Relaxed point defects in Te2CdZn7Mg2O16 (C2221)

Each is one defect in a periodic cell, named by the atoms that it adds and removes. Nearby atoms may have rearranged, and its site needn't be the most stable one. Unless it was free, the lattice is the bulk crystal's, which may come from another functional.

Li in place of one Zn atom (Cd4LiMg8O64Te8Zn27, charge +1), loosely relaxed in r2SCAN:
112
Lattice="12.15 0 0 0 -12.1787 0 6.075 -6.0893 -8.6356" pbc="T T T"
O 12.344 -13.575 -8.581
O 15.03 -13.573 -8.559
Te 13.673 -12.189 -8.616
Zn 13.84 -15.334 -8.507
O 9.22 -13.828 -8.524
Zn 7.553 -9.146 -8.541
O 8.923 -7.489 -8.544
O 6.105 -13.813 -8.415
O 15.404 -7.822 -8.389
O 12.201 -7.695 -8.403
Zn 16.765 -10.803 -7.668
Zn 10.619 -16.715 -7.592
Zn 16.768 -16.768 -7.535
Zn 10.665 -10.657 -7.54
O 13.712 -12.241 -6.679
O 7.625 -6.128 -6.73
O 4.672 -12.462 -6.55
O 10.753 -6.298 -6.552
O 13.696 -15.219 -6.543
O 7.493 -15.097 -6.539
Zn 12.149 -13.988 -6.476
Te 6.074 -13.8 -6.478
Mg 9.193 -13.825 -6.54
O 6.85 -9.354 -6.508
O 13.592 -8.941 -6.506
Te 12.148 -7.642 -6.477
Li 6.076 -7.481 -6.483
Mg 9.089 -7.544 -6.494
Mg 15.205 -7.541 -6.457
O 10.604 -15.218 -6.409
O 4.654 -15.096 -6.415
Mg 15.105 -13.823 -6.414
O 7.478 -12.463 -6.402
O 5.306 -9.346 -6.45
O 10.704 -8.942 -6.445
O 13.542 -6.297 -6.402
O 10.585 -12.241 -6.274
O 4.515 -6.123 -6.222
Zn 13.634 -10.658 -5.412
Zn 7.529 -4.591 -5.419
Zn 13.681 -4.537 -5.361
Zn 7.533 -10.808 -5.282
O 8.895 -7.82 -4.561
O 12.095 -7.693 -4.552
O 6.043 -13.812 -4.541
O 15.077 -13.829 -4.431
O 9.268 -13.573 -4.395
O 11.955 -13.576 -4.373
Zn 4.598 -9.145 -4.416
O 3.225 -7.489 -4.409
Zn 10.457 -3.154 -4.446
Cd 4.323 -12.178 -4.303
Te 10.626 -12.19 -4.337
O 9.254 -10.794 -4.292
O 11.953 -10.782 -4.296
O 3.045 -10.396 -4.314
Zn 10.447 -9.057 -4.258
O 5.859 -7.469 -4.309
Te 4.559 -6.063 -4.279
Cd 10.333 -6.146 -4.287
O 3.197 -4.684 -4.221
O 5.894 -4.684 -4.232
O 8.978 -4.451 -4.184
Zn 4.405 -2.947 -4.169
O 12.084 -4.499 -4.129
O 6.032 -10.598 -4.029
Zn 7.601 -13.722 -3.256
Zn 13.68 -7.604 -3.285
Zn 13.602 -13.682 -3.227
Zn 7.525 -7.606 -3.216
O 10.581 -12.114 -2.396
Mg 2.963 -10.499 -2.272
O 10.585 -9.112 -2.283
O 4.484 -6.003 -2.337
O 13.561 -5.844 -2.268
O 7.49 -11.944 -2.23
Zn 12.131 -10.357 -2.188
O 4.677 -9.288 -2.178
Te 12.145 -4.527 -2.21
Mg 9.027 -4.445 -2.196
O 10.73 -3.205 -2.229
O 4.542 -3.04 -2.19
O 4.661 -11.931 -2.05
Te 6.079 -10.615 -2.105
Mg 9.196 -10.534 -2.121
O 7.493 -9.294 -2.089
O 1.532 -9.129 -2.129
O 10.733 -5.854 -2.09
Zn 6.094 -4.265 -2.132
O 13.546 -3.2 -2.14
O 1.589 -12.092 -1.981
Mg 3.111 -4.41 -2.046
O 7.639 -3.02 -2.032
O 7.641 -6.023 -1.92
Zn 4.621 -7.593 -1.091
Zn 10.622 -7.632 -1.063
Zn 10.698 -1.52 -1.101
Zn 4.542 -1.516 -1.033
O 12.191 -4.509 -0.287
O 6.139 -10.588 -0.187
O 0.178 -10.775 -0.085
O 2.875 -10.774 -0.093
O 9.243 -10.544 -0.134
Zn 1.666 -9.036 -0.149
Zn 7.774 -2.969 -0.056
Te 1.514 -12.152 -0.038
Cd 1.749 -6.088 -0.014
O 6.271 -4.693 -0.021
O 8.97 -4.705 -0.025
O 3.029 -4.308 -0.004
O 0.215 -1.381 -0.011
Cd 7.889 -0.061 -0.034

Li in place of one Zn atom (Cd4LiMg8O64Te8Zn27, atomic moments summing to 0.9 μB), loosely relaxed in r2SCAN:
112
Lattice="12.15 0 0 0 -12.1787 0 6.075 -6.0893 -8.6356" pbc="T T T"
Cd 13.86 -18.155 -8.568
Li 13.827 -15.278 -8.561
O 15.02 -13.566 -8.576
O 12.312 -13.536 -8.59
Te 13.673 -12.197 -8.633
O 6.261 -7.482 -8.596
O 8.953 -7.485 -8.567
O 9.225 -13.855 -8.518
Zn 7.744 -9.228 -8.517
O 15.271 -7.648 -8.508
O 6.109 -13.803 -8.415
O 12.209 -7.666 -8.402
Zn 10.647 -16.749 -7.596
Zn 16.692 -10.675 -7.576
Zn 16.772 -16.773 -7.525
Zn 10.7 -10.691 -7.546
O 13.708 -12.254 -6.692
O 7.63 -6.162 -6.694
O 13.701 -15.288 -6.591
Zn 12.181 -14.063 -6.553
O 4.67 -12.441 -6.562
O 7.495 -15.077 -6.529
Mg 15.082 -13.878 -6.478
Te 6.078 -13.766 -6.481
Mg 9.204 -13.829 -6.532
O 7.603 -9.138 -6.542
O 13.569 -8.979 -6.529
Zn 6.069 -7.886 -6.48
Te 12.148 -7.672 -6.465
Mg 15.261 -7.715 -6.505
O 10.746 -6.343 -6.549
O 10.605 -15.247 -6.404
O 4.668 -15.087 -6.422
O 7.481 -12.434 -6.394
O 16.667 -9.131 -6.424
O 10.735 -8.988 -6.428
Mg 9.024 -7.736 -6.421
O 13.555 -6.345 -6.352
O 10.58 -12.248 -6.268
O 4.52 -6.157 -6.251
Zn 7.586 -10.662 -5.374
Zn 13.618 -10.689 -5.436
Zn 7.546 -4.583 -5.418
Zn 13.676 -4.537 -5.359
O 15.058 -13.861 -4.468
O 6.036 -13.797 -4.545
O 12.104 -7.726 -4.527
O 9.273 -13.57 -4.383
O 11.955 -13.584 -4.376
Zn 4.421 -9.223 -4.432
O 9.008 -7.764 -4.427
O 3.205 -7.48 -4.373
O 5.882 -7.491 -4.359
Zn 10.494 -3.123 -4.426
Cd 4.301 -12.193 -4.322
Te 10.631 -12.188 -4.339
O 9.276 -10.792 -4.263
O 11.951 -10.777 -4.286
Te 4.56 -6.089 -4.304
Cd 10.391 -6.084 -4.31
O 5.891 -4.698 -4.271
Zn 4.414 -15.138 -4.209
O 15.07 -10.51 -4.206
Zn 10.488 -9.066 -4.209
O 3.208 -4.701 -4.241
O 9.001 -4.418 -4.191
O 6.02 -10.579 -4.099
O 12.105 -4.467 -4.076
Zn 7.592 -13.689 -3.252
Zn 13.61 -13.691 -3.234
Zn 7.539 -7.604 -3.199
Zn 13.675 -7.615 -3.247
O 10.599 -12.104 -2.392
O 4.525 -6.018 -2.37
O 7.477 -11.933 -2.223
Te 6.076 -10.583 -2.155
Mg 2.949 -10.537 -2.213
Zn 12.139 -10.403 -2.157
O 4.648 -9.28 -2.22
O 10.586 -9.145 -2.208
O 13.554 -5.836 -2.24
Mg 9.019 -4.442 -2.201
O 10.728 -3.185 -2.192
O 4.546 -3.031 -2.231
O 4.664 -11.923 -2.083
Mg 9.155 -10.548 -2.134
O 7.492 -9.297 -2.146
O 1.517 -9.144 -2.09
O 10.742 -5.831 -2.069
Te 12.15 -4.501 -2.145
Mg 3.13 -4.44 -2.105
Zn 6.082 -4.288 -2.146
O 13.568 -3.191 -2.1
O 7.617 -3.026 -2.077
O 1.554 -12.121 -1.944
O 7.627 -6.013 -1.942
Zn 4.619 -7.595 -1.094
Zn 4.563 -1.508 -1.062
Zn 10.674 -1.479 -1.102
Zn 10.597 -7.603 -1.037
O 6.119 -10.561 -0.231
O 12.191 -4.473 -0.214
O 2.876 -10.796 -0.069
O 9.273 -10.506 -0.143
Zn 1.659 -9.053 -0.113
O 8.945 -4.684 -0.062
O 3.159 -4.428 -0.121
Zn 7.742 -2.939 -0.108
O 0.197 -10.791 -0.042
Cd 1.763 -6.096 -0.001
O 6.287 -4.674 -0.036
Te 1.529 -0.008 -0.001

Li in place of one Zn atom (Cd8LiMg16O128Te16Zn55, charge -1), relaxed in r2SCAN:
224
Lattice="-12.15 0 8.6356 -12.15 0 -8.6356 0 -12.1787 8.6356" pbc="T T T"
O -10.597 -0.071 -6.695
Zn -12.15 -1.802 -6.477
O -13.706 -0.068 -6.258
Zn -13.819 -3.128 -4.431
O -9.233 -1.667 -4.443
O -15.025 -1.384 -4.377
O -12.343 -1.391 -4.361
Cd -7.835 -0.001 -4.319
O -12.193 -4.467 -4.095
Zn -16.705 -1.497 -3.239
Zn -10.688 -1.502 -3.217
O -10.749 -5.833 -2.245
Te -12.155 -4.501 -2.163
Mg -15.28 -4.439 -2.213
O -13.569 -3.186 -2.205
O -7.606 -3.04 -2.228
O -13.561 -5.833 -2.084
Mg -9.022 -4.443 -2.111
O -10.733 -3.193 -2.108
O -16.694 -3.039 -2.095
Zn -13.674 -7.607 -1.064
Zn -19.731 -1.506 -1.06
Zn -13.635 -1.478 -1.095
Zn -7.591 -1.526 -1.052
O -12.114 -4.474 -0.227
Zn -10.484 -9.047 -0.111
O -15.356 -4.69 -0.072
O -8.992 -4.42 -0.125
Zn -4.409 -2.97 -0.105
Zn -16.562 -2.916 -0.13
O -11.961 -10.788 -0.039
Te -16.706 -6.082 -0.007
Cd -10.385 -6.087 -0.004
O -18.038 -4.694 -0.049
O -5.865 -4.679 -0.037
O -11.958 -1.391 0.037
Te -22.777 -0.002 -0.001
Te -10.624 0 0.001
Cd -4.311 -0.002 0.004
O -8.999 -7.755 0.12
O -15.351 -7.472 0.061
Zn -10.487 -3.133 0.111
O -2.918 -1.668 0.129
O -15.091 -1.624 0.125
O -21.424 -1.391 0.063
O -9.274 -1.392 0.067
O -12.115 -7.703 0.221
O -18.174 -1.598 0.228
O -6.033 -1.614 0.23
Zn -13.617 -10.675 1.102
Zn -19.691 -4.587 1.097
Zn -13.679 -4.565 1.051
Zn -7.525 -4.594 1.09
O -16.672 -6.154 1.934
O -4.511 -6.159 1.943
O -10.592 -0.072 1.942
O -16.69 -9.143 2.083
O -10.737 -8.982 2.104
Zn -6.056 -7.982 2.089
Mg -9.022 -7.733 2.105
O -13.559 -6.338 2.074
O -22.763 -3.052 2.084
O -10.62 -3.05 2.086
O -16.81 -2.904 2.104
O -4.654 -2.893 2.113
Mg -15.103 -1.641 2.109
Mg -2.949 -1.647 2.115
O -19.63 -0.257 2.078
O -7.482 -0.256 2.081
O -7.639 -9.157 2.23
O -13.572 -8.98 2.205
Zn -18.221 -7.887 2.161
Mg -15.281 -7.731 2.204
Te -12.153 -7.67 2.155
O -10.749 -6.337 2.237
O -1.534 -3.055 2.229
O -13.688 -3.049 2.226
O -19.643 -2.899 2.206
O -7.49 -2.898 2.21
Zn -12.153 -1.793 2.158
Mg -21.348 -1.646 2.206
Te -18.224 -1.588 2.159
Mg -9.199 -1.649 2.21
Te -6.073 -1.585 2.165
O -4.671 -0.249 2.247
O -16.816 -0.27 2.28
O -19.779 -6.157 2.376
O -7.649 -6.152 2.372
O -13.693 -0.074 2.385
Zn -10.681 -10.672 3.215
Zn -16.761 -4.586 3.218
Zn -4.609 -4.602 3.204
Zn -16.715 -10.649 3.279
Zn -22.779 -4.568 3.259
Zn -10.624 -4.565 3.262
O -12.189 -7.703 4.087
O -18.27 -1.629 4.096
O -6.112 -1.621 4.097
Zn -19.878 -9.229 4.218
Zn -7.736 -9.222 4.201
O -3.157 -7.762 4.176
O -15.316 -7.749 4.185
Zn -13.815 -3.136 4.203
O -9.23 -1.669 4.194
Te -13.673 -12.172 4.321
O -12.34 -10.782 4.35
O -21.097 -7.479 4.252
O -18.414 -7.478 4.273
O -8.956 -7.479 4.25
O -6.276 -7.495 4.265
Te -19.745 -6.089 4.319
Cd -13.915 -6.095 4.325
Te -7.593 -6.095 4.304
Cd -1.777 -6.089 4.3
O -15.02 -1.394 4.26
O -12.339 -1.4 4.285
Te -13.668 -0.004 4.323
Cd -7.831 -0.001 4.33
O -15.024 -10.786 4.382
O -9.232 -10.514 4.447
Zn -13.826 -9.043 4.422
O -21.1 -4.699 4.38
O -18.419 -4.693 4.357
O -8.948 -4.701 4.384
O -6.265 -4.7 4.353
O -15.307 -4.423 4.444
O -3.161 -4.418 4.44
Zn -19.888 -2.958 4.433
Zn -7.736 -2.96 4.432
O -6.118 -10.569 4.55
O -12.189 -4.474 4.542
O -18.271 -10.576 4.551
Zn -22.773 -7.614 5.375
Zn -16.76 -7.606 5.437
Zn -10.631 -7.616 5.375
Zn -4.616 -7.599 5.393
Zn -16.706 -1.523 5.372
Zn -10.681 -1.507 5.422
O -13.692 -12.096 6.257
O -19.785 -6.018 6.256
O -7.628 -6.024 6.25
O -16.817 -11.929 6.418
O -4.669 -11.927 6.398
Mg -21.342 -10.532 6.43
Mg -9.2 -10.533 6.431
O -19.646 -9.278 6.419
O -7.493 -9.285 6.43
O -13.669 -9.112 6.383
O -1.533 -9.125 6.401
O -10.743 -5.838 6.39
Mg -15.281 -4.447 6.434
O -13.567 -3.195 6.424
O -7.61 -3.034 6.409
Te -18.21 -10.581 6.502
Te -6.076 -10.596 6.479
Mg -2.947 -10.532 6.523
Zn -12.155 -10.375 6.483
O -16.806 -9.285 6.499
O -4.659 -9.282 6.527
Te -12.153 -4.51 6.478
Mg -9.02 -4.447 6.523
Zn -18.218 -4.297 6.488
Zn -6.076 -4.291 6.47
O -10.732 -3.199 6.528
O -19.634 -11.919 6.562
O -7.48 -11.929 6.565
Mg -15.106 -10.496 6.561
O -22.765 -9.129 6.551
O -10.611 -9.129 6.552
O -13.553 -5.84 6.562
O -16.689 -3.032 6.55
O -10.589 -12.112 6.696
O -16.679 -6.015 6.691
O -4.52 -6.024 6.688
Zn -19.679 -7.599 7.539
Zn -7.541 -7.591 7.532
Zn -13.617 -1.51 7.537
Zn -13.715 -7.637 7.605
O -18.195 -10.553 8.413
O -6.034 -10.561 8.413
O -12.11 -4.472 8.411
O -15.027 -10.471 8.509
O -2.918 -10.511 8.508
Zn -10.487 -9.049 8.529
O -8.996 -4.432 8.508
O -21.432 -10.791 8.572
O -11.94 -10.78 8.6
O -9.265 -10.794 8.573
Te -16.702 -6.113 8.639
Cd -10.395 -6.098 8.633
O -15.351 -4.7 8.564
Cd -16.447 -12.053 8.713
Li -16.538 -9.214 8.739
Zn -4.41 -9.219 8.744
O -15.357 -7.476 8.704
O -5.882 -7.481 8.673
O -18.069 -7.445 8.687
Zn -10.483 -3.135 8.744
O -11.957 -1.396 8.676
O -8.991 -7.758 8.762
O -12.113 -7.714 8.864
Zn -19.725 -10.658 9.671
Zn -13.626 -10.67 9.73
Zn -7.592 -10.659 9.701
Zn -13.685 -4.575 9.686
O -16.69 -9.184 10.699
O -10.725 -8.983 10.749
Mg -9.019 -7.739 10.749
O -13.545 -6.341 10.709
Mg -15.301 -7.8 10.801
Te -12.147 -7.672 10.798
O -7.604 -9.142 10.873
O -13.549 -8.991 10.867
O -10.736 -6.342 10.879
Zn -10.683 -10.675 11.853
Zn -16.699 -10.634 11.893
O -12.182 -7.697 12.734
O -15.019 -10.796 13.029
O -12.335 -10.791 13.001
O -9.233 -10.514 13.078
Zn -13.814 -9.044 13.06
O -13.699 -12.113 14.901
Zn -12.148 -10.38 15.112
O -10.597 -12.111 15.331
